Relaxed surfaces of YGa6 (P4/nbm)

Miller indices refer to the conventional cell with roughly a = 5.9 Å, c = 7.5 Å. A slab's termination, or an adsorbate's site, needn't be the most stable one. Unless it was free, the lattice is the bulk crystal's, which may come from another functional.

A (201) slab with H added as an adsorbate (36 Ga, 1 H and 6 Y atoms), relaxed in RPBE with the first 24 atoms held:
43
Lattice="6.0577 0 0 0 16.5234 0 0 0 22.5816" pbc="T T F"
Ga 2.865 1.091 6.529
Ga 3.192 9.353 6.529
Ga 1.679 5.399 6.646
Ga 4.378 13.661 6.646
Ga 0.363 1.192 7.296
Ga 3.29 3.54 7.28
Ga 5.694 9.454 7.296
Ga 2.768 11.802 7.28
Ga 6.041 3.694 7.425
Y 4.551 6.549 7.373
Ga 0.017 11.956 7.425
Y 1.507 14.81 7.373
Ga 1.481 7.68 7.576
Ga 4.576 15.942 7.576
Ga 2.592 0.459 9.218
Ga 3.466 8.72 9.218
Ga 4.543 4.329 9.585
Ga 1.514 12.591 9.585
Ga 5.621 0.138 10.031
Y 1.514 5.486 10.041
Ga 0.437 8.4 10.031
Y 4.543 13.747 10.041
Ga 0.437 2.571 10.05
Ga 5.621 10.833 10.05
Ga 1.5 14.904 10.538
Ga 3.095 2.518 10.614
Ga 4.39 6.683 10.557
Ga 2.745 10.596 10.722
Ga 3.518 15.964 11.945
Ga 0.12 7.266 12.531
Ga 4.713 11.516 12.488
Ga 1.534 3.335 12.73
Y 4.635 4.413 12.654
Ga 0.511 9.778 12.676
Y 1.724 12.68 12.746
Ga 5.791 1.538 12.833
Ga 0.472 15.641 12.881
Ga 3.647 7.515 13.14
Ga 4.664 13.885 13.221
Ga 3.266 1.592 13.267
Ga 1.892 5.695 13.279
Ga 2.942 9.949 13.524
H 3.254 13.83 14.145

A (201) slab with H added as an adsorbate (36 Ga, 1 H and 6 Y atoms), relaxed in RPBE with the first 24 atoms held:
43
Lattice="6.0577 0 0 0 16.5234 0 0 0 22.5816" pbc="T T F"
Ga 2.865 1.091 6.529
Ga 3.192 9.353 6.529
Ga 1.679 5.399 6.646
Ga 4.378 13.661 6.646
Ga 0.363 1.192 7.296
Ga 3.29 3.54 7.28
Ga 5.694 9.454 7.296
Ga 2.768 11.802 7.28
Ga 6.041 3.694 7.425
Y 4.551 6.549 7.373
Ga 0.017 11.956 7.425
Y 1.507 14.81 7.373
Ga 1.481 7.68 7.576
Ga 4.576 15.942 7.576
Ga 2.592 0.459 9.218
Ga 3.466 8.72 9.218
Ga 4.543 4.329 9.585
Ga 1.514 12.591 9.585
Ga 5.621 0.138 10.031
Y 1.514 5.486 10.041
Ga 0.437 8.4 10.031
Y 4.543 13.747 10.041
Ga 0.437 2.571 10.05
Ga 5.621 10.833 10.05
Ga 4.346 6.652 10.538
Ga 1.673 14.928 10.54
Ga 2.913 10.731 10.601
Ga 3.55 2.218 10.736
Ga 1.638 3.197 12.329
Ga 0.055 7.277 12.453
Ga 0.003 15.501 12.577
Ga 5.784 1.489 12.73
Ga 0.337 9.763 12.716
Ga 4.581 11.53 12.677
Y 1.522 12.643 12.659
Y 4.674 4.405 12.768
Ga 2.606 15.744 13.049
Ga 3.443 7.301 13.076
Ga 2.831 9.774 13.242
Ga 4.303 13.881 13.309
Ga 1.614 5.487 13.363
Ga 3.312 1.66 13.554
H 0.392 4.922 14.386

A (201) slab with H added as an adsorbate (36 Ga, 1 H and 6 Y atoms), relaxed in RPBE with the first 24 atoms held:
43
Lattice="6.0577 0 0 0 16.5234 0 0 0 22.5816" pbc="T T F"
Ga 2.865 1.091 6.529
Ga 3.192 9.353 6.529
Ga 1.679 5.399 6.646
Ga 4.378 13.661 6.646
Ga 0.363 1.192 7.296
Ga 3.29 3.54 7.28
Ga 5.694 9.454 7.296
Ga 2.768 11.802 7.28
Ga 6.041 3.694 7.425
Y 4.551 6.549 7.373
Ga 0.017 11.956 7.425
Y 1.507 14.81 7.373
Ga 1.481 7.68 7.576
Ga 4.576 15.942 7.576
Ga 2.592 0.459 9.218
Ga 3.466 8.72 9.218
Ga 4.543 4.329 9.585
Ga 1.514 12.591 9.585
Ga 5.621 0.138 10.031
Y 1.514 5.486 10.041
Ga 0.437 8.4 10.031
Y 4.543 13.747 10.041
Ga 0.437 2.571 10.05
Ga 5.621 10.833 10.05
Ga 4.394 6.658 10.493
Ga 2.976 10.784 10.548
Ga 1.663 14.93 10.541
Ga 3.362 2.31 10.702
Ga 1.513 3.261 12.456
Ga 0.008 7.228 12.52
Y 4.547 4.37 12.645
Y 1.5 12.626 12.646
Ga 6.033 15.499 12.578
Ga 5.715 1.487 12.726
Ga 0.289 9.728 12.714
Ga 4.562 11.519 12.727
Ga 3.403 7.273 12.923
Ga 2.812 9.726 13.104
Ga 2.56 15.714 13.058
Ga 4.275 13.878 13.286
Ga 3.227 1.638 13.462
Ga 1.643 5.531 13.536
H 1.055 5.299 14.996

A (201) slab with OH added as an adsorbate (36 Ga, 1 H, 1 O and 6 Y atoms), relaxed in RPBE with the first 24 atoms held:
44
Lattice="6.0577 0 0 0 16.5234 0 0 0 22.5816" pbc="T T F"
Ga 2.865 1.091 6.529
Ga 3.192 9.353 6.529
Ga 1.679 5.399 6.646
Ga 4.378 13.661 6.646
Ga 0.363 1.192 7.296
Ga 3.29 3.54 7.28
Ga 5.694 9.454 7.296
Ga 2.768 11.802 7.28
Ga 6.041 3.694 7.425
Y 4.551 6.549 7.373
Ga 0.017 11.956 7.425
Y 1.507 14.81 7.373
Ga 1.481 7.68 7.576
Ga 4.576 15.942 7.576
Ga 2.592 0.459 9.218
Ga 3.466 8.72 9.218
Ga 4.543 4.329 9.585
Ga 1.514 12.591 9.585
Ga 5.621 0.138 10.031
Y 1.514 5.486 10.041
Ga 0.437 8.4 10.031
Y 4.543 13.747 10.041
Ga 0.437 2.571 10.05
Ga 5.621 10.833 10.05
Ga 4.415 6.683 10.536
Ga 1.522 14.902 10.555
Ga 3.191 2.442 10.705
Ga 2.764 10.604 10.737
Ga 3.551 16.03 11.925
Ga 4.746 11.525 12.506
Ga 1.49 3.336 12.622
Ga 0.092 7.281 12.561
Y 4.6 4.469 12.675
Ga 0.556 9.785 12.657
Ga 5.647 1.614 12.831
Y 1.746 12.697 12.831
Ga 0.494 15.774 12.837
Ga 3.552 7.502 13.049
Ga 4.772 13.928 13.228
Ga 1.82 5.664 13.341
Ga 3.135 1.565 13.451
Ga 2.978 9.946 13.541
O 3.061 13.767 14.354
H 2.808 14.628 14.729

A (201) slab with OH added as an adsorbate (36 Ga, 1 H, 1 O and 6 Y atoms), relaxed in RPBE with the first 24 atoms held:
44
Lattice="6.0577 0 0 0 16.5234 0 0 0 22.5816" pbc="T T F"
Ga 2.865 1.091 6.529
Ga 3.192 9.353 6.529
Ga 1.679 5.399 6.646
Ga 4.378 13.661 6.646
Ga 0.363 1.192 7.296
Ga 3.29 3.54 7.28
Ga 5.694 9.454 7.296
Ga 2.768 11.802 7.28
Ga 6.041 3.694 7.425
Y 4.551 6.549 7.373
Ga 0.017 11.956 7.425
Y 1.507 14.81 7.373
Ga 1.481 7.68 7.576
Ga 4.576 15.942 7.576
Ga 2.592 0.459 9.218
Ga 3.466 8.72 9.218
Ga 4.543 4.329 9.585
Ga 1.514 12.591 9.585
Ga 5.621 0.138 10.031
Y 1.514 5.486 10.041
Ga 0.437 8.4 10.031
Y 4.543 13.747 10.041
Ga 0.437 2.571 10.05
Ga 5.621 10.833 10.05
Ga 4.476 6.653 10.473
Ga 2.977 10.815 10.491
Ga 1.685 14.926 10.585
Ga 3.27 2.369 10.692
Ga 1.377 3.341 12.514
Ga 5.927 15.538 12.506
Ga 2.979 7.236 12.571
Ga 5.609 1.524 12.689
Y 4.438 4.401 12.696
Ga 5.9 7.225 12.65
Ga 0.156 9.72 12.74
Ga 4.437 11.551 12.658
Ga 2.739 9.692 12.985
Y 1.351 12.642 13.109
Ga 2.418 15.797 13.111
Ga 4.137 13.954 13.222
Ga 3.138 1.695 13.437
Ga 1.46 5.527 13.692
O 1.064 12.607 15.092
H 0.944 12.587 16.047

A (201) slab (36 Ga and 6 Y atoms), relaxed in RPBE with the first 24 atoms held:
42
Lattice="6.0577 0 0 0 16.5234 0 0 0 22.5816" pbc="T T F"
Ga 2.865 1.091 6.529
Ga 3.192 9.353 6.529
Ga 1.679 5.399 6.646
Ga 4.378 13.661 6.646
Ga 0.363 1.192 7.296
Ga 3.29 3.54 7.28
Ga 5.694 9.454 7.296
Ga 2.768 11.802 7.28
Ga 6.041 3.694 7.425
Y 4.551 6.549 7.373
Ga 0.017 11.956 7.425
Y 1.507 14.81 7.373
Ga 1.481 7.68 7.576
Ga 4.576 15.942 7.576
Ga 2.592 0.459 9.218
Ga 3.466 8.72 9.218
Ga 4.543 4.329 9.585
Ga 1.514 12.591 9.585
Ga 5.621 0.138 10.031
Y 1.514 5.486 10.041
Ga 0.437 8.4 10.031
Y 4.543 13.747 10.041
Ga 0.437 2.571 10.05
Ga 5.621 10.833 10.05
Ga 4.406 6.665 10.534
Ga 1.613 14.919 10.497
Ga 3.082 2.52 10.558
Ga 2.862 10.686 10.643
Y 4.574 4.354 12.641
Ga 0.041 7.238 12.572
Ga 4.626 11.508 12.625
Ga 0.086 15.505 12.646
Ga 5.784 1.466 12.739
Ga 1.505 3.254 12.747
Ga 0.392 9.741 12.695
Y 1.562 12.641 12.669
Ga 2.761 15.583 12.842
Ga 3.522 7.405 13.049
Ga 3.277 1.509 13.136
Ga 1.781 5.609 13.283
Ga 2.856 9.843 13.352
Ga 4.454 13.82 13.373
